Relaxed crystal structures

BaLaNiO4 (I4mm), relaxed in r2SCAN+U:
{"group": "I4mm", "cell": {"a": 3.915, "c": 12.697}, "sites": [["Ni", "2a", 0, 0, 0], ["La", "2a", 0, 0, 0.3622], ["Ba", "2a", 0, 0, 0.6419], ["O", "4b", 0, 0.5, -0.012], ["O", "2a", 0, 0, 0.1702], ["O", "2a", 0, 0, 0.8435]]}

SrLaNiO4 (I4mm), relaxed in r2SCAN+U:
{"group": "I4mm", "cell": {"a": 3.836, "c": 12.375}, "sites": [["Sr", "2a", 0, 0, 0], ["La", "2a", 0, 0, 0.2792], ["Ni", "2a", 0, 0, 0.636], ["O", "2a", 0, 0, 0.4709], ["O", "2a", 0, 0, 0.8012], ["O", "4b", 0, 0.5, 0.1445]]}

NaNiMnO4 (P21/m), relaxed in r2SCAN+U:
{"group": "P2_1/m", "cell": {"a": 5.03, "b": 5.618, "c": 5.785, "beta": 104.38}, "sites": [["Na", "2e", 0.3028, 0.25, 0.5014], ["Mn", "2a", 0, 0, 0], ["Ni", "2e", 0.5044, 0.25, 0.0064], ["O", "4f", 0.3809, -0.0018, 0.1723], ["O", "2e", 0.9159, 0.25, 0.1888], ["O", "2e", 0.092, 0.25, 0.8151]]}

LiNiMnO4 (P-1), relaxed in r2SCAN+U:
{"group": "P-1", "cell": {"a": 2.863, "b": 4.906, "c": 5.242, "alpha": 110.83, "beta": 90.32, "gamma": 92.2}, "sites": [["Li", "1a", 0, 0, 0], ["Ni", "1g", 0, 0.5, 0.5], ["Mn", "1f", 0.5, 0, 0.5], ["O", "2i", 0.0157, 0.2381, 0.6986], ["O", "2i", 0.4651, 0.7644, 0.7157]]}

LiNiMnO4 (Imma), relaxed in r2SCAN+U:
{"group": "Imma", "cell": {"a": 5.696, "b": 5.825, "c": 8.035}, "sites": [["Mn", "4e", 0, 0.25, 0.1249], ["Ni", "4b", 0, 0, 0.5], ["Li", "4d", 0.25, 0.25, 0.75], ["O", "8h", 0, 0.0134, 0.2467], ["O", "8i", 0.2485, 0.25, 0.0025]]}

LiNiMnO4 (P2/m), relaxed in r2SCAN+U:
{"group": "P2/m", "cell": {"a": 4.997, "b": 2.807, "c": 5.231, "beta": 111.84}, "sites": [["Li", "1g", 0.5, 0, 0.5], ["Mn", "1a", 0, 0, 0], ["Ni", "1e", 0.5, 0.5, 0], ["O", "2m", 0.7419, 0, 0.193], ["O", "2n", 0.2299, 0.5, 0.2224]]}
